Relaxed structures from a DFT study of the Zr vacancy on Si-terminated CrB-type ZrSi(010)

They can include metastable forms and reference structures, such as a clean host or a free molecule. Learned potentials proposed many of the starting structures, and made any amorphous part.

A slab (Si64Zr63), relaxed in r2SCAN with the first 32 atoms held:
127
Lattice="15.0406 0 0 7.5203 15.0758 0 0 0 23" pbc="T T F"
Si 0.94 1.885 6.5
Si 4.7 1.885 6.5
Si 8.46 1.885 6.5
Si 12.22 1.885 6.5
Si 4.7 5.653 6.5
Si 8.46 5.653 6.5
Si 12.22 5.653 6.5
Si 15.981 5.653 6.5
Si 4.7 9.422 6.5
Si 8.46 9.422 6.5
Si 12.22 9.422 6.5
Si 15.981 9.422 6.5
Si 8.46 13.191 6.5
Si 12.22 13.191 6.5
Si 15.981 13.191 6.5
Si 19.741 13.191 6.5
Zr 2.82 0 7.168
Zr 6.58 0 7.168
Zr 10.34 0 7.168
Zr 14.101 0 7.168
Zr 2.82 3.769 7.168
Zr 6.58 3.769 7.168
Zr 10.34 3.769 7.168
Zr 14.101 3.769 7.168
Zr 6.58 7.538 7.168
Zr 10.34 7.538 7.168
Zr 14.101 7.538 7.168
Zr 17.861 7.538 7.168
Zr 6.58 11.307 7.168
Zr 10.34 11.307 7.168
Zr 14.101 11.307 7.168
Zr 17.861 11.307 7.168
Zr 0.938 1.877 9.295
Zr 4.694 1.872 9.304
Zr 8.455 1.88 9.297
Zr 12.217 1.884 9.297
Zr 4.696 5.646 9.302
Zr 15.984 5.646 9.299
Zr 8.454 5.653 9.299
Zr 12.217 5.656 9.294
Zr 4.705 9.43 9.302
Zr 8.457 9.43 9.299
Zr 12.224 9.42 9.294
Zr 15.987 9.423 9.299
Zr 8.463 13.199 9.295
Zr 12.224 13.193 9.296
Zr 15.986 13.197 9.298
Zr 19.746 13.204 9.304
Si 10.34 0.004 9.917
Si 14.098 0.01 9.917
Si 2.816 3.752 9.927
Si 6.573 3.76 9.918
Si 10.334 3.769 9.913
Si 14.097 3.768 9.921
Si 6.577 7.539 9.918
Si 10.335 7.542 9.912
Si 14.106 7.535 9.912
Si 17.864 7.537 9.918
Si 6.584 11.324 9.927
Si 10.344 11.308 9.92
Si 14.107 11.308 9.913
Si 17.868 11.316 9.918
Si 10.344 15.067 9.917
Si 14.101 15.072 9.917
Si 0.94 0 11.485
Si 8.46 0 11.54
Si 12.216 0.005 11.537
Si 8.448 3.766 11.549
Si 12.201 3.78 11.533
Si 15.981 3.758 11.545
Si 12.22 7.538 11.55
Si 8.459 11.318 11.545
Si 12.24 11.296 11.533
Si 15.992 11.31 11.549
Si 12.224 15.072 11.537
Si 4.687 3.744 11.556
Si 4.7 7.538 11.56
Si 8.45 7.545 11.556
Si 15.991 7.532 11.556
Si 19.753 11.332 11.556
Zr 6.58 1.872 12.14
Zr 10.323 1.889 12.142
Zr 14.064 1.907 12.122
Zr 2.819 5.637 12.138
Zr 6.566 5.645 12.132
Zr 14.1 5.642 12.139
Zr 10.327 5.658 12.124
Zr 6.581 9.439 12.138
Zr 10.34 9.434 12.139
Zr 14.114 9.418 12.124
Zr 17.875 9.432 12.133
Zr 10.377 13.169 12.121
Zr 14.117 13.187 12.142
Zr 17.86 13.205 12.14
Zr 2.805 1.848 12.174
Zr 21.636 13.229 12.175
Zr 8.46 0 14.314
Zr 12.251 0.022 14.298
Zr 4.677 3.728 14.336
Zr 8.435 3.734 14.332
Zr 15.968 3.736 14.295
Zr 12.153 3.83 14.292
Zr 4.7 7.538 14.34
Zr 8.44 7.523 14.34
Zr 12.22 7.538 14.332
Zr 16 7.553 14.34
Zr 12.287 11.246 14.292
Zr 8.471 11.339 14.295
Zr 16.005 11.342 14.332
Zr 19.764 11.349 14.337
Zr 12.188 15.054 14.297
Si 15.067 0.912 14.447
Si 9.37 14.16 14.446
Si 6.509 1.838 14.877
Si 10.405 1.876 14.894
Si 2.79 5.591 14.865
Si 6.539 5.612 14.861
Si 10.325 5.644 14.854
Si 14.116 5.597 14.882
Si 14.115 9.432 14.854
Si 6.609 9.485 14.864
Si 10.324 9.479 14.881
Si 17.901 9.464 14.862
Si 14.034 13.2 14.894
Si 17.93 13.238 14.877
Si 2.398 1.461 14.951
Si 6.997 13.613 14.952
